Relaxed surfaces of RbAg2AsS4 (I222)

Miller indices refer to the conventional cell with roughly a = 6.7 Å, b = 7.2 Å, c = 8.3 Å. A slab's termination, or an adsorbate's site, needn't be the most stable one. Unless it was free, the lattice is the bulk crystal's, which may come from another functional.

A (010) slab (6 Ag, 3 As, 3 Rb and 12 S atoms), relaxed in r2SCAN:
24
Lattice="6.6076 0 0 0 8.4249 0 0 0 25.7204" pbc="T T F"
S 1.325 3.038 7.975
S 5.283 5.387 7.975
Rb 0 0 9.056
As 0 4.212 9.223
Ag 3.185 2.761 9.524
Ag 3.423 5.664 9.524
S 5.408 2.885 10.533
S 1.199 5.54 10.533
S 2.046 1.229 11.555
S 4.562 7.196 11.555
As 3.304 0 12.86
Ag 0 1.602 12.86
Rb 3.304 4.212 12.86
Ag 0 6.823 12.86
S 4.562 1.229 14.165
S 2.046 7.196 14.165
S 1.199 2.885 15.187
S 5.408 5.54 15.187
Ag 3.423 2.761 16.196
Ag 3.185 5.664 16.196
As 0 4.212 16.497
Rb 0 0 16.665
S 5.283 3.038 17.746
S 1.325 5.387 17.746

A (001) slab (6 Ag, 3 As, 3 Rb and 12 S atoms), relaxed in r2SCAN:
24
Lattice="6.6076 0 0 0 7.239 0 0 0 27.4238" pbc="T T F"
S 2.033 2.383 8.244
S 4.575 4.856 8.244
Ag 0 3.619 8.317
Rb 0 0 9.493
As 3.304 3.619 9.506
S 4.532 2.311 10.779
S 2.075 4.928 10.779
Ag 0 3.619 11.264
Ag 3.304 0 12.099
S 1.237 1.296 12.458
S 5.371 5.943 12.458
As 0 0 13.712
Rb 3.304 3.619 13.712
S 5.371 1.296 14.966
S 1.237 5.943 14.966
Ag 3.304 0 15.324
Ag 0 3.619 16.16
S 2.075 2.311 16.645
S 4.532 4.928 16.645
Rb 0 0 17.931
As 3.304 3.619 17.918
Ag 0 3.619 19.107
S 4.575 2.383 19.179
S 2.033 4.856 19.179

A (011) slab (12 Ag, 6 As, 6 Rb and 24 S atoms), relaxed in r2SCAN:
48
Lattice="6.6076 0 0 0 11.1078 0 0 0 32.3717" pbc="T T F"
Rb 0.014 10.999 8.125
S 2.02 2.411 8.904
S 5.309 7.993 8.858
Ag 0.186 3.677 9.929
Ag 3.386 8.979 9.955
S 1.251 6.081 10.367
S 4.548 0.536 10.559
As 6.586 7.839 10.623
As 3.279 2.32 10.668
S 4.565 4.089 10.811
S 1.23 9.635 10.83
Ag 3.45 6.404 11.402
Ag 6.522 1.279 11.833
S 5.315 7.72 12.402
S 2.07 2.234 12.5
Rb 0.001 4.742 13.45
Rb 3.287 10.234 13.453
S 5.336 1.632 14.396
S 2.042 7.2 14.382
Ag 3.284 2.723 15.18
Ag 6.574 8.22 15.175
S 4.522 5.291 16.024
S 1.214 10.832 16.024
As 6.595 1.523 16.186
As 3.259 7.077 16.186
S 1.214 3.321 16.347
S 4.522 8.862 16.347
Ag 3.284 0.322 17.192
Ag 6.574 5.933 17.197
S 5.336 1.414 17.976
S 2.042 6.953 17.99
Rb 3.287 3.919 18.919
Rb 0.001 9.412 18.921
S 2.07 0.811 19.872
S 5.315 6.433 19.969
Ag 6.522 1.767 20.539
Ag 3.45 7.749 20.97
S 1.23 4.518 21.542
S 4.565 10.064 21.56
As 3.279 0.725 21.703
As 6.586 6.314 21.749
S 4.548 2.51 21.813
S 1.251 8.072 22.005
Ag 3.386 5.174 22.416
Ag 0.186 10.476 22.443
S 2.02 0.635 23.468
S 5.309 6.16 23.514
Rb 0.014 3.154 24.246

A (031) slab (10 Ag, 5 As, 5 Rb and 20 S atoms), relaxed in r2SCAN with the first 15 atoms held:
40
Lattice="6.6076 0 0 -3.3038 13.1455 0 0 0 28.3521" pbc="T T F"
Ag 0 1.5 12.283
S -1.241 8.888 12.589
S 4.544 4.552 12.751
Rb 0 12.086 13.016
S 1.241 6.473 13.281
S 2.063 2.138 13.443
Ag 3.304 9.526 13.749
As 0 8.036 14.176
Ag 3.304 6.546 14.603
S 5.367 0.789 14.909
S 1.241 9.599 15.071
Rb 0 3.986 15.336
S -2.063 11.52 15.601
S -1.241 7.184 15.763
Ag 3.304 1.426 16.069
S 2.058 11.875 7.926
Rb 0.1 1.78 8.456
S -1.957 9.527 8.598
Ag 0.16 12.428 9.347
As 3.335 11.013 9.466
S 2.024 3.863 10.278
Ag -0.159 9.679 10.275
S -2.036 12.608 10.389
Rb 3.33 7.042 10.686
S 4.552 1.452 10.91
S 2.102 10.165 11.084
Ag 0.167 4.482 11.775
As 3.297 2.993 11.854
As 3.275 13.063 16.531
Ag 0.059 11.735 16.725
S 2.08 5.972 17.113
S 1.276 1.393 17.443
S 4.437 3.361 17.791
Rb 3.329 9.042 17.886
S 1.995 12.228 18.062
Ag -0.034 6.161 18.345
As 3.258 4.975 18.729
Ag 0.067 3.314 18.824
S 4.572 6.434 19.66
S 1.841 4.302 20.197
